Relaxed structures from a DFT study of interstitial H at the I2 stacking fault on (0001) in InN (P63mc)

They can include metastable forms and reference structures, such as a clean host or a free molecule. Learned potentials proposed many of the starting structures, and made any amorphous part.

A guest at one site (HIn96N96, charge +1), relaxed in r2SCAN:
193
Lattice="10.6427 -6.1446 0 0 12.2892 0 -1.7738 -1.0241 22.9259" pbc="T T T"
In 0.001 0.001 0.022
N 5.325 -3.073 2.146
N 8.864 -3.033 2.121
N 3.584 -0.014 2.12
N 7.096 0.001 2.141
N 8.839 3.049 2.121
N 1.78 3.112 2.12
N 5.319 3.071 2.146
N 0.001 6.149 2.146
N 3.548 6.145 2.141
N 7.059 6.131 2.121
N 1.805 9.193 2.121
N 0 0.001 2.273
In 8.782 -5.069 2.741
In 1.862 1.075 2.741
In 0 10.141 2.741
In 3.554 -2.051 2.837
In 7.085 -2.035 2.841
In 5.337 1.028 2.841
In 8.864 1.009 2.841
In 0 4.103 2.837
In 3.559 4.109 2.841
In 7.09 4.094 2.837
In 1.779 7.154 2.841
In 5.306 7.173 2.841
N 8.823 -5.093 4.947
N 1.821 1.052 4.947
N 0.001 10.188 4.947
N 3.544 -2.045 5.007
N 7.096 -2.048 5.01
In 0 0.001 4.998
N 5.322 1.025 5.01
N 8.87 1.025 5.01
N 0.001 4.093 5.007
N 3.548 4.097 5.01
N 7.099 4.099 5.006
N 1.774 7.169 5.01
N 5.322 7.169 5.01
In 5.322 -3.071 5.706
In 8.87 -3.063 5.709
In 3.555 -0.004 5.71
In 7.096 0.001 5.708
In 1.774 3.082 5.71
In 5.322 3.073 5.706
In 8.862 3.069 5.709
In 0.001 6.145 5.706
In 3.548 6.145 5.708
In 7.088 6.14 5.709
In 1.782 9.214 5.709
H 0.004 0.002 7.148
N 5.318 -3.068 7.872
N 8.867 -3.072 7.874
N 3.55 0.004 7.874
N 7.096 0.001 7.873
N 1.778 3.073 7.874
N 5.327 3.076 7.872
N 8.872 3.071 7.874
N 0.001 6.14 7.872
N 3.549 6.146 7.873
N 7.095 6.149 7.874
N 1.773 9.216 7.874
N 0.002 0.002 8.165
In 8.803 -5.081 8.643
In 3.547 -2.046 8.581
In 7.088 -2.042 8.578
In 5.331 1.03 8.578
In 8.87 1.015 8.578
In 1.843 1.065 8.645
In 0.001 4.096 8.581
In 3.557 4.103 8.578
In 7.098 4.099 8.581
In 1.775 7.16 8.578
In 5.313 7.175 8.578
In 0.001 10.165 8.644
N 3.546 -2.045 10.749
N 7.093 -2.046 10.748
N 5.325 1.029 10.748
N 8.872 1.022 10.748
N 0.001 4.094 10.749
N 3.552 4.099 10.748
N 7.1 4.1 10.748
N 1.774 7.168 10.748
N 5.32 7.173 10.748
N 8.858 -5.112 10.793
N 1.788 1.033 10.794
N 0.001 10.229 10.793
In 7.08 -4.086 11.48
In 1.778 -1.025 11.476
In 5.321 -1.019 11.457
In 8.868 -1.026 11.457
In 0.001 2.054 11.476
In 3.566 2.06 11.481
In 7.1 2.05 11.457
In 1.777 5.119 11.457
In 5.325 5.125 11.457
In 8.866 5.12 11.476
In 0.001 8.176 11.48
In 3.545 8.195 11.457
N 7.091 -4.092 13.644
N 1.775 -1.023 13.642
N 5.321 -1.021 13.627
N 8.869 -1.025 13.628
N 0 2.05 13.642
N 3.556 2.054 13.645
N 7.099 2.052 13.627
N 1.776 5.12 13.627
N 5.325 5.124 13.627
N 8.869 5.122 13.642
N 0 8.189 13.644
N 3.546 8.195 13.628
In 5.317 -3.067 14.334
In 8.868 -3.071 14.337
In 0 0.001 14.34
In 3.549 0.002 14.334
In 7.096 0.003 14.327
In 1.776 3.075 14.334
In 5.331 3.079 14.337
In 8.87 3.073 14.338
In 0.001 6.14 14.334
In 3.55 6.146 14.327
In 7.095 6.147 14.338
In 1.773 9.217 14.337
N 5.323 -3.07 16.498
N 8.869 -3.073 16.503
N -0.001 0.001 16.505
N 3.547 0.001 16.499
N 7.096 0.005 16.493
N 1.773 3.073 16.499
N 5.327 3.077 16.502
N 8.87 3.076 16.503
N 0.001 6.147 16.498
N 3.551 6.145 16.493
N 7.098 6.146 16.503
N 1.772 9.219 16.503
In 7.095 -4.097 17.192
In 1.773 -1.021 17.193
In 5.323 -1.021 17.183
In 8.869 -1.022 17.182
In 0.001 2.048 17.193
In 3.55 2.051 17.18
In 7.099 2.05 17.194
In 1.776 5.123 17.183
In 5.324 5.125 17.194
In 8.869 5.122 17.198
In -0.002 8.194 17.192
In 3.548 8.193 17.182
N 5.323 -1.022 19.349
N 8.869 -1.022 19.347
N 3.549 2.05 19.346
N 1.775 5.122 19.349
N 3.548 8.194 19.347
N 7.094 -4.1 19.363
N 1.771 -1.019 19.364
N 0.002 2.045 19.364
N 7.101 2.051 19.364
N 5.326 5.126 19.364
N 8.869 5.122 19.369
N -0.005 8.196 19.363
In 5.318 -3.069 20.035
In 8.869 -3.067 20.033
In 3.552 0.005 20.034
In 7.097 -0.003 20.036
In 1.779 3.075 20.034
In 5.319 3.072 20.033
In 0 6.142 20.035
In 3.545 6.149 20.036
In 1.777 9.217 20.033
In -0.003 -0.001 20.061
In 8.87 3.078 20.061
In 7.1 6.144 20.061
N 5.315 -3.067 22.203
N 8.869 -3.062 22.201
N -0.005 -0.002 22.246
N 3.555 0.005 22.203
N 7.096 -0.007 22.204
N 1.781 3.077 22.203
N 5.314 3.069 22.201
N 8.869 3.08 22.247
N 0 6.138 22.203
N 3.541 6.15 22.204
N 7.101 6.143 22.247
N 1.782 9.213 22.201
In 3.552 -4.097 22.9
In 7.094 -4.075 22.877
In 1.793 -1.032 22.876
In 5.322 -1.023 22.896
In 8.87 -1.019 22.901
In 3.544 2.047 22.9
In 7.079 2.038 22.877
In 0.002 2.07 22.876
In 1.774 5.121 22.896
In 5.304 5.113 22.877
In 0.017 8.182 22.877

A guest at one site (HIn96N96, charge +1), relaxed in r2SCAN:
193
Lattice="10.6427 -6.1446 0 0 12.2892 0 -1.7738 -1.0241 22.9259" pbc="T T T"
N 5.327 -3.076 2.152
N 8.874 -3.073 2.155
N 0.005 0 2.159
N 3.552 -0.001 2.158
N 7.102 -0.001 2.153
N 1.778 3.071 2.158
N 5.326 3.074 2.151
N 8.873 3.072 2.155
N 0.005 6.144 2.154
N 3.552 6.144 2.155
N 7.099 6.144 2.155
N 1.776 9.215 2.152
In 8.872 -5.121 2.842
In 3.552 -2.054 2.835
In 7.099 -2.049 2.84
In 1.779 1.023 2.847
In 5.33 1.026 2.835
In 8.875 1.024 2.842
In 0.003 4.096 2.842
In 3.553 4.096 2.841
In 7.099 4.096 2.843
In 1.778 7.168 2.842
In 5.326 7.167 2.843
In 0.005 10.239 2.842
N 8.875 -5.122 5.014
N 3.557 -2.063 5.004
N 7.103 -2.051 5.01
N 1.786 1.019 5.024
N 5.34 1.026 5.004
N 8.879 1.024 5.013
N 0.006 4.095 5.014
N 3.557 4.093 5.012
N 7.102 4.094 5.013
N 1.781 7.167 5.012
N 5.329 7.162 5.013
N 0.009 10.237 5.013
In 5.332 -3.079 5.695
In 8.875 -3.074 5.695
In 0.003 -0.006 5.69
In 3.575 -0.014 5.67
In 7.108 -0.003 5.694
In 1.782 3.076 5.69
In 5.33 3.069 5.699
In 8.876 3.071 5.697
In 0.009 6.144 5.697
In 3.553 6.142 5.696
In 7.102 6.14 5.697
In 1.782 9.214 5.699
N 3.597 -0.026 7.837
N 5.339 -3.084 7.867
N 8.877 -3.075 7.872
N 0.008 -0.002 7.872
N 7.116 -0.006 7.867
N 1.781 3.069 7.872
N 5.33 3.068 7.873
N 8.879 3.077 7.869
N 0.01 6.139 7.871
N 3.55 6.137 7.869
N 7.107 6.141 7.871
N 1.783 9.215 7.873
In 1.821 0.999 8.449
In 8.876 -5.119 8.546
In 8.882 1.029 8.548
In 0.004 4.092 8.546
In 5.325 7.158 8.548
In 3.567 -2.064 8.554
In 7.103 -2.051 8.559
In 5.347 1.018 8.555
In 3.557 4.093 8.561
In 7.103 4.095 8.561
In 1.781 7.165 8.561
In 0.01 10.237 8.561
N 2.055 0.863 10.624
N 8.801 -5.122 10.737
N 3.583 -2.087 10.732
N 7.1 -2.049 10.742
N 5.373 1.016 10.732
N 8.874 1.068 10.725
N 3.543 4.093 10.741
N 7.099 4.113 10.738
N -0.031 4.16 10.737
N 5.288 7.145 10.725
N 1.763 7.16 10.738
N 0.002 10.249 10.741
H 1.22 1.34 10.954
In 5.324 -1.024 11.45
In 6.991 -4.09 11.451
In 1.811 -1.128 11.463
In 8.813 -0.934 11.451
In 3.656 2.071 11.463
In 7.11 2.075 11.45
In 1.782 5.125 11.459
In 5.321 5.116 11.451
In 8.871 5.114 11.459
In 0.006 8.198 11.451
In 3.534 8.168 11.45
In -0.472 2.324 11.636
N 7.08 -4.086 13.622
N 1.767 -1.018 13.62
N 5.313 -1.017 13.621
N 8.853 -1.013 13.622
N 3.54 2.054 13.62
N 7.087 2.061 13.621
N 1.762 5.128 13.623
N 5.312 5.127 13.621
N 8.858 5.13 13.623
N -0.009 8.2 13.621
N 3.534 8.196 13.622
N -0.04 2.073 13.677
In 5.297 -3.063 14.337
In -0.011 -0.008 14.33
In 3.541 0.005 14.331
In 7.076 0.019 14.336
In 1.777 3.089 14.33
In 5.318 3.084 14.34
In 8.862 3.079 14.334
In -0.011 6.154 14.333
In 3.54 6.15 14.334
In 7.083 6.152 14.333
In 1.763 9.217 14.34
In 8.8 -3.03 14.411
N 5.311 -3.066 16.497
N 8.851 -3.061 16.542
N -0.006 0.008 16.488
N 3.54 0.006 16.492
N 7.086 0.008 16.497
N 1.765 3.076 16.488
N 5.313 3.078 16.497
N 8.862 3.08 16.495
N -0.009 6.15 16.495
N 3.539 6.149 16.495
N 7.088 6.152 16.494
N 1.766 9.224 16.497
In 7.073 -4.097 17.215
In 1.767 -1.017 17.196
In 5.313 -1.017 17.198
In 8.86 -1.002 17.215
In -0.003 2.052 17.2
In 3.54 2.053 17.196
In 7.088 2.057 17.197
In 1.766 5.125 17.195
In 5.314 5.127 17.196
In 8.862 5.128 17.195
In -0.008 8.199 17.197
In 3.538 8.197 17.198
N 7.088 -4.094 19.372
N 1.769 -1.019 19.358
N 5.317 -1.02 19.36
N 8.865 -1.017 19.371
N -0.003 2.052 19.36
N 3.543 2.052 19.358
N 7.091 2.053 19.359
N 1.769 5.123 19.357
N 5.318 5.125 19.358
N 8.866 5.126 19.357
N -0.004 8.197 19.359
N 3.543 8.196 19.36
In 5.314 -3.067 20.06
In 8.866 -3.069 20.057
In -0.004 0.003 20.058
In 3.543 0.004 20.056
In 7.089 0.007 20.06
In 1.77 3.076 20.057
In 5.317 3.076 20.054
In 8.865 3.077 20.055
In -0.001 6.15 20.059
In 3.544 6.147 20.054
In 7.092 6.145 20.06
In 1.769 9.222 20.055
N 5.321 -3.071 22.223
N 8.87 -3.071 22.222
N 0 0.001 22.222
N 3.547 0.002 22.221
N 7.095 0.003 22.223
N 1.773 3.074 22.221
N 5.321 3.074 22.219
N 8.869 3.075 22.22
N 0.001 6.146 22.222
N 3.548 6.145 22.219
N 7.096 6.145 22.224
N 1.774 9.219 22.221
In 7.096 -4.095 22.912
In -1.772 -1.023 22.916
In 1.774 -1.022 22.914
In 5.322 -1.022 22.912
In 0 2.049 22.915
In 3.548 2.051 22.91
In 7.095 2.051 22.913
In -1.773 5.122 22.912
In 1.775 5.122 22.914
In 5.321 5.121 22.913
In 0 8.195 22.911
In 3.548 8.193 22.911

A guest at one site (HIn96N96, charge +1), relaxed in r2SCAN:
193
Lattice="10.6427 -6.1446 0 0 12.2892 0 -1.7738 -1.0241 22.9259" pbc="T T T"
N 8.868 3.074 2.149
N 7.095 6.145 2.149
N 5.321 -3.069 2.152
N 8.87 -3.071 2.151
N -0.001 0.001 2.159
N 3.548 0.001 2.159
N 7.096 0.001 2.156
N 1.774 3.074 2.159
N 5.322 3.074 2.158
N 0.001 6.145 2.152
N 3.548 6.148 2.156
N 1.774 9.22 2.151
In 8.865 -5.118 2.836
In 3.547 -2.049 2.84
In 7.096 -2.05 2.836
In 1.773 1.025 2.841
In 5.323 1.025 2.841
In 8.872 1.027 2.835
In -0.002 4.099 2.84
In 3.548 4.1 2.841
In 7.098 4.1 2.838
In 1.772 7.173 2.836
In 5.324 7.172 2.835
In -0.001 10.238 2.836
N 8.86 -5.117 5.005
N 3.548 -2.051 5.011
N 7.098 -2.055 5.005
N 1.768 1.023 5.017
N 5.327 1.022 5.016
N 8.878 1.028 5.003
N -0.004 4.1 5.011
N 3.548 4.105 5.016
N 7.099 4.1 5.009
N 1.768 7.177 5.005
N 5.327 7.177 5.003
N -0.003 10.234 5.005
In 5.324 -3.068 5.698
In 8.87 -3.074 5.699
In -0.017 -0.008 5.671
In 3.548 -0.004 5.682
In 7.113 -0.008 5.671
In 1.769 3.077 5.682
In 5.327 3.077 5.681
In 8.868 3.07 5.698
In 0.003 6.148 5.698
In 7.092 6.147 5.698
In 3.548 6.167 5.671
In 1.771 9.221 5.699
N -0.039 -0.021 7.842
N 7.134 -0.021 7.842
N 3.548 6.191 7.843
N 5.325 -3.062 7.87
N 8.875 -3.078 7.871
N 3.548 0.004 7.863
N 1.777 3.073 7.863
N 5.319 3.073 7.862
N 8.863 3.067 7.87
N 0.009 6.145 7.87
N 7.086 6.144 7.87
N 1.771 9.228 7.871
In 1.724 0.997 8.465
In 5.372 0.997 8.465
In 3.548 4.156 8.465
In 8.856 -5.122 8.566
In 7.104 -2.056 8.566
In 3.548 -2.047 8.561
In 8.882 1.023 8.566
In 0 4.098 8.561
In 7.096 4.098 8.561
In 1.77 7.183 8.566
In 5.326 7.183 8.566
In -0.009 10.233 8.566
N 8.871 -5.119 10.742
N 3.548 -2.047 10.738
N 7.095 -2.044 10.742
N 1.738 1.005 10.684
N 5.357 1.005 10.684
N 8.867 1.025 10.742
N -0.001 4.099 10.738
N 3.548 4.14 10.684
N 7.096 4.098 10.738
N 1.776 7.169 10.742
N 5.32 7.169 10.742
N 0.001 10.245 10.742
In 3.548 2.05 10.859
In 7.095 -4.095 11.445
In 1.778 -1.037 11.447
In 5.317 -1.037 11.447
In 8.867 -1.021 11.45
In -0.01 2.06 11.447
In 7.105 2.06 11.447
In 1.76 5.126 11.447
In 5.336 5.126 11.447
In 8.871 5.123 11.45
In 0 8.194 11.445
In 3.548 8.192 11.45
H 3.548 2.049 12.937
N 7.095 -4.095 13.616
N 1.773 -1.021 13.618
N 5.322 -1.021 13.618
N 8.868 -1.022 13.622
N 0.001 2.048 13.618
N 7.094 2.048 13.618
N 1.775 5.122 13.618
N 5.319 5.122 13.618
N 8.869 5.122 13.622
N 0 8.194 13.616
N 3.547 8.194 13.622
N 3.547 2.05 13.953
In 5.325 -3.078 14.328
In 8.861 -3.07 14.328
In -0.002 0.001 14.334
In 7.097 0 14.335
In 8.877 3.074 14.328
In 3.547 6.148 14.335
In -0.005 6.153 14.328
In 7.099 6.153 14.328
In 1.77 9.211 14.328
In 3.547 -0.087 14.402
In 1.697 3.118 14.401
In 5.397 3.118 14.402
N 5.322 -3.07 16.491
N 8.869 -3.072 16.491
N 0 0.002 16.497
N 3.547 -0.013 16.543
N 7.095 0.001 16.497
N 1.761 3.081 16.543
N 5.334 3.081 16.543
N 8.868 3.072 16.491
N 0.001 6.146 16.491
N 3.547 6.146 16.497
N 7.093 6.146 16.491
N 1.772 9.22 16.491
In 7.095 -4.095 17.193
In 1.762 -1.03 17.216
In 5.333 -1.031 17.216
In 8.872 -1.024 17.193
In -0.013 2.043 17.216
In 3.547 2.05 17.206
In 7.108 2.044 17.216
In 1.772 5.136 17.216
In 5.322 5.136 17.216
In 8.866 5.121 17.193
In 0 8.194 17.193
In 3.547 8.198 17.193
N 7.095 -4.095 19.357
N 1.769 -1.024 19.374
N 5.325 -1.025 19.374
N 8.87 -1.023 19.357
N -0.004 2.047 19.374
N 3.547 2.049 19.367
N 7.099 2.047 19.374
N 1.774 5.126 19.374
N 5.321 5.127 19.374
N 8.868 5.122 19.357
N 0 8.194 19.357
N 3.547 8.196 19.357
In 5.321 -3.075 20.059
In 8.866 -3.069 20.059
In -0.004 -0.001 20.066
In 3.547 0 20.059
In 7.099 -0.001 20.063
In 1.772 3.074 20.059
In 5.321 3.074 20.057
In 8.872 3.076 20.058
In -0.003 6.148 20.058
In 7.099 6.148 20.059
In 3.547 6.151 20.063
In 1.773 9.215 20.059
N 5.321 -3.072 22.222
N 8.869 -3.071 22.223
N -0.001 0.001 22.23
N 3.547 0.001 22.225
N 7.096 0 22.226
N 1.773 3.074 22.225
N 5.32 3.073 22.222
N 8.87 3.075 22.222
N -0.001 6.147 22.222
N 3.547 6.148 22.226
N 7.097 6.146 22.222
N 1.774 9.218 22.223
In 8.868 -7.168 22.917
In 3.547 -4.094 22.913
In 7.096 -4.095 22.911
In 1.774 -1.023 22.915
In 5.321 -1.023 22.913
In 3.547 2.05 22.914
In 0 2.05 22.915
In 7.095 2.05 22.908
In -1.773 5.121 22.913
In 1.773 5.122 22.913
In 5.322 5.122 22.908
In 0 8.195 22.911

A guest at one site (HIn96N96, charge +1), relaxed in r2SCAN:
193
Lattice="10.6427 -6.1446 0 0 12.2892 0 -1.7738 -1.0241 22.9259" pbc="T T T"
In 10.637 0.005 -0.001
N 5.321 -3.071 2.159
N 8.869 -3.072 2.158
N 0 0.001 2.16
N 3.55 0.002 2.159
N 7.096 0.002 2.156
N 1.775 3.074 2.158
N 5.322 3.074 2.159
N 8.869 3.075 2.154
N 0.001 6.146 2.161
N 3.548 6.146 2.159
N 7.096 6.145 2.157
N 1.774 9.22 2.159
In 7.096 -2.047 2.847
In 1.775 1.025 2.849
In 8.87 1.028 2.847
In 0 4.097 2.849
In 3.548 4.098 2.849
In 1.775 7.171 2.849
In 5.323 7.17 2.849
In 8.869 -5.12 2.85
In 3.548 -2.047 2.851
In 5.323 1.026 2.851
In 7.097 4.098 2.85
In -0.001 10.241 2.851
N 8.872 -5.122 5.017
N 7.1 -2.053 5.013
N 3.552 -2.05 5.017
N 1.778 1.023 5.017
N 5.327 1.023 5.019
N 8.877 1.026 5.013
N 0.004 4.096 5.017
N 3.552 4.096 5.017
N 7.101 4.097 5.017
N 1.779 7.17 5.016
N 5.327 7.169 5.017
N 0.004 10.239 5.018
In 5.326 -3.073 5.706
In 8.874 -3.074 5.703
In 0.003 -0.001 5.701
In 3.551 -0.002 5.702
In 7.107 -0.004 5.693
In 1.778 3.072 5.703
In 5.327 3.073 5.702
In 8.873 3.072 5.707
In 0.006 6.144 5.702
In 3.552 6.146 5.701
In 7.099 6.144 5.707
In 1.778 9.217 5.707
N 5.329 -3.073 7.876
N 8.88 -3.078 7.873
N 0.004 -0.003 7.871
N 3.556 -0.003 7.873
N 7.12 -0.012 7.858
N 1.782 3.07 7.875
N 5.33 3.07 7.873
N 8.875 3.069 7.877
N 0.012 6.141 7.872
N 3.555 6.146 7.871
N 7.101 6.142 7.877
N 1.781 9.216 7.877
In 5.349 1.011 8.528
In 8.876 -5.125 8.562
In 3.555 -2.05 8.567
In 7.107 -2.054 8.56
In 1.776 1.018 8.551
In 8.882 1.019 8.56
In 0.007 4.095 8.559
In 3.556 4.1 8.55
In 7.102 4.094 8.567
In 1.782 7.168 8.562
In 5.327 7.168 8.562
In 0.006 10.24 8.562
N 8.881 -5.123 10.743
N 3.555 -2.051 10.747
N 7.113 -2.059 10.738
N 1.783 1.022 10.739
N 5.375 0.995 10.7
N 8.889 1.017 10.738
N 0.008 4.094 10.742
N 3.556 4.092 10.739
N 7.102 4.095 10.748
N 1.784 7.162 10.743
N 5.322 7.163 10.74
N 0.007 10.246 10.74
In 3.601 2.019 11.313
In 7.098 -4.107 11.424
In 1.781 -1.027 11.439
In 5.34 -1.041 11.431
In 8.877 -1.027 11.438
In 7.12 2.043 11.431
In 0.01 2.051 11.423
In 1.778 5.114 11.423
In 5.329 5.119 11.439
In 8.877 5.121 11.443
In 0.012 8.198 11.424
In 3.553 8.189 11.442
N 3.812 1.895 13.49
N 7.055 -4.118 13.6
N 5.349 -1.056 13.609
N 1.768 -1.013 13.619
N 8.873 -1.025 13.623
N -0.068 2.049 13.613
N 7.136 2.043 13.609
N 5.31 5.123 13.619
N 8.87 5.141 13.621
N 1.74 5.182 13.613
N -0.001 8.241 13.6
N 3.532 8.185 13.621
H 2.957 2.381 13.748
In 5.303 -3.092 14.324
In 8.761 -3.071 14.322
In 3.574 -0.095 14.332
In -0.001 0.001 14.341
In 7.094 0.002 14.322
In 5.415 3.098 14.332
In 8.877 3.1 14.324
In 3.547 6.148 14.341
In 7.089 6.142 14.327
In -0.055 6.24 14.322
In 1.774 9.225 14.327
In 1.289 3.355 14.526
N 5.313 -3.066 16.489
N 8.86 -3.069 16.487
N -0.007 0.005 16.501
N 3.539 0.005 16.484
N 7.089 0.005 16.488
N 5.313 3.079 16.484
N 8.86 3.078 16.489
N 7.087 6.149 16.492
N -0.006 6.153 16.487
N 3.54 6.151 16.502
N 1.766 9.224 16.492
N 1.729 3.1 16.558
In 7.079 -4.094 17.201
In 1.767 -1.02 17.2
In 5.32 -1.019 17.196
In 8.861 -1.018 17.195
In 7.091 2.049 17.195
In 3.542 2.053 17.174
In 5.316 5.127 17.2
In 8.857 5.122 17.198
In -0.009 8.208 17.201
In 3.542 8.205 17.198
In -0.049 2.025 17.253
In 1.77 5.177 17.253
N 3.535 2.057 19.336
N 7.087 -4.091 19.361
N 1.767 -1.018 19.36
N 5.314 -1.017 19.355
N 8.863 -1.019 19.357
N -0.014 2.05 19.393
N 7.086 2.053 19.355
N 1.766 5.134 19.393
N 5.314 5.125 19.36
N 8.862 5.126 19.359
N -0.008 8.199 19.361
N 3.541 8.199 19.359
In 5.313 -3.064 20.06
In 8.852 -3.062 20.074
In -0.008 -0.006 20.073
In 3.541 0.01 20.054
In 7.088 0.006 20.057
In 1.769 3.076 20.065
In 5.311 3.076 20.053
In 8.859 3.078 20.059
In 7.089 6.149 20.061
In -0.016 6.156 20.074
In 3.55 6.156 20.072
In 1.768 9.222 20.061
N 5.317 -3.068 22.222
N 8.863 -3.067 22.231
N -0.004 0.001 22.231
N 3.544 0.006 22.217
N 7.092 0.004 22.219
N 1.771 3.075 22.225
N 5.315 3.074 22.216
N 8.864 3.076 22.221
N -0.006 6.15 22.232
N 3.546 6.149 22.23
N 7.092 6.148 22.223
N 1.77 9.221 22.223
In 3.544 -4.091 22.921
In 7.089 -4.094 22.921
In 1.774 -1.021 22.92
In 5.317 -1.019 22.917
In -0.003 2.051 22.92
In 3.545 2.051 22.921
In 7.09 2.052 22.915
In 1.771 5.124 22.92
In 5.32 5.121 22.919
In 8.864 5.122 22.922
In -0.004 8.2 22.922

A guest at one site (HIn96N96, charge +1), relaxed in r2SCAN:
193
Lattice="10.6427 -6.1446 0 0 12.2892 0 -1.7738 -1.0241 22.9259" pbc="T T T"
In 8.867 -3.068 0
In 5.327 3.076 0
In 1.776 9.214 0
N 5.326 -3.072 2.159
N 8.871 -3.07 2.163
N 0.002 0.001 2.16
N 3.55 0.001 2.159
N 7.099 0.001 2.157
N 1.776 3.075 2.159
N 5.324 3.074 2.163
N 8.869 3.073 2.16
N 0.002 6.149 2.159
N 3.55 6.148 2.157
N 7.096 6.145 2.16
N 1.777 9.217 2.163
In 8.87 -5.119 2.847
In 3.551 -2.047 2.848
In 1.776 1.026 2.846
In 5.325 1.024 2.846
In 8.87 1.025 2.849
In 0.002 4.1 2.848
In 3.549 4.1 2.846
In 5.323 7.169 2.849
In 0.001 10.242 2.847
In 7.097 -2.045 2.851
In 7.097 4.098 2.853
In 1.777 7.169 2.851
N 8.87 -5.118 5.015
N 3.553 -2.048 5.017
N 7.099 -2.044 5.016
N 1.777 1.026 5.015
N 5.325 1.023 5.013
N 8.868 1.026 5.015
N 0.002 4.102 5.017
N 3.548 4.101 5.013
N 7.095 4.096 5.02
N 1.779 7.17 5.016
N 5.322 7.168 5.015
N 0.002 10.241 5.015
In 5.329 -3.074 5.698
In 8.871 -3.069 5.698
In 0.002 0.002 5.696
In 3.552 0.001 5.697
In 7.097 0.002 5.707
In 1.776 3.076 5.697
In 5.318 3.07 5.697
In 8.87 3.073 5.7
In 3.55 6.146 5.707
In 7.096 6.146 5.7
In 0.002 6.152 5.698
In 1.778 9.218 5.698
N 5.339 -3.079 7.866
N 8.874 -3.067 7.869
N 0.002 0.002 7.867
N 3.551 -0.002 7.868
N 7.098 0.002 7.877
N 1.773 3.077 7.868
N 5.309 3.065 7.865
N 8.867 3.075 7.87
N 3.55 6.146 7.877
N 7.096 6.142 7.87
N 0.002 6.164 7.866
N 1.78 9.22 7.869
In 8.869 -5.117 8.542
In 3.567 -2.056 8.535
In 1.779 1.027 8.542
In 0.003 4.117 8.535
In 7.08 4.088 8.535
In 0.003 10.24 8.542
In 7.102 -2.047 8.564
In 5.321 1.022 8.565
In 8.869 1.03 8.565
In 3.545 4.098 8.565
In 1.779 7.175 8.564
In 5.326 7.166 8.565
N 8.874 -5.121 10.731
N 3.588 -2.069 10.713
N 7.107 -2.05 10.743
N 1.773 1.024 10.73
N 5.316 1.019 10.743
N 8.869 1.036 10.743
N 0.002 4.143 10.713
N 3.54 4.095 10.743
N 7.059 4.076 10.713
N 1.778 7.18 10.743
N 5.331 7.164 10.743
N 0.002 10.246 10.731
In 1.826 -1.051 11.342
In 0.002 2.108 11.342
In 8.821 5.093 11.342
In 7.099 -4.096 11.441
In 5.337 -1.026 11.443
In 8.867 -1.009 11.443
In 3.548 2.049 11.44
In 7.087 2.04 11.443
In 1.78 5.136 11.443
In 5.31 5.119 11.443
In 0.002 8.196 11.441
In 3.559 8.184 11.443
N 7.101 -4.097 13.618
N 1.811 -1.043 13.56
N 5.322 -1.025 13.619
N 8.874 -1.022 13.619
N 3.546 2.048 13.618
N 0.002 2.09 13.56
N 7.096 2.052 13.619
N 1.773 5.122 13.619
N 5.324 5.12 13.619
N 8.836 5.102 13.56
N 0.002 8.198 13.618
N 3.551 8.197 13.619
In 0.002 0.002 13.735
In 5.325 -3.072 14.324
In 8.861 -3.065 14.322
In 3.56 0.007 14.322
In 7.097 0.001 14.319
In 1.786 3.079 14.322
In 5.322 3.073 14.324
In 8.871 3.062 14.322
In 0.002 6.147 14.324
In 3.549 6.146 14.319
In 7.087 6.152 14.322
In 1.775 9.207 14.322
H 0 -0.002 15.802
N 5.328 -3.073 16.49
N 8.873 -3.07 16.487
N 3.549 -0.001 16.487
N 7.097 0.001 16.484
N 1.773 3.074 16.487
N 5.319 3.071 16.49
N 8.869 3.075 16.487
N 3.549 6.146 16.484
N 7.098 6.143 16.487
N 0.002 6.151 16.49
N 1.777 9.22 16.487
N 0.001 0.001 16.818
In 7.099 -4.096 17.196
In 5.332 -1.025 17.189
In 8.868 -1.014 17.189
In 3.548 2.049 17.196
In 7.09 2.043 17.189
In 1.778 5.131 17.189
In 5.314 5.119 17.189
In 0.002 8.196 17.196
In 3.556 8.187 17.189
In 1.851 -1.067 17.266
In 0.002 2.136 17.265
In 8.795 5.078 17.267
N 7.098 -4.096 19.358
N 1.788 -1.03 19.407
N 5.323 -1.022 19.353
N 8.87 -1.023 19.353
N 3.548 2.049 19.358
N 7.098 2.049 19.353
N 0.002 2.063 19.406
N 1.777 5.121 19.353
N 5.323 5.123 19.353
N 8.858 5.115 19.408
N 0.002 8.196 19.359
N 3.549 8.194 19.353
In 5.321 -3.07 20.054
In 8.859 -3.062 20.078
In 0.002 0.001 20.071
In 3.563 0.007 20.078
In 7.097 0.001 20.055
In 1.787 3.082 20.078
In 5.325 3.075 20.054
In 8.869 3.059 20.079
In 0.002 6.144 20.054
In 3.55 6.146 20.055
In 7.084 6.152 20.079
In 1.777 9.204 20.078
N 5.323 -3.071 22.218
N 8.867 -3.068 22.236
N 0.002 0.001 22.231
N 3.553 0.004 22.236
N 7.097 0.002 22.218
N 1.78 3.076 22.235
N 5.324 3.074 22.218
N 8.871 3.069 22.236
N 0.002 6.145 22.218
N 3.55 6.146 22.218
N 7.093 6.148 22.236
N 1.776 9.213 22.236
In 3.554 -4.097 22.921
In -1.773 -1.023 22.921
In 1.777 -1.024 22.92
In 5.327 -1.025 22.919
In 7.093 2.047 22.921
In 0.002 2.051 22.92
In -1.772 5.126 22.921
In 1.776 5.126 22.919
In 5.319 5.12 22.921
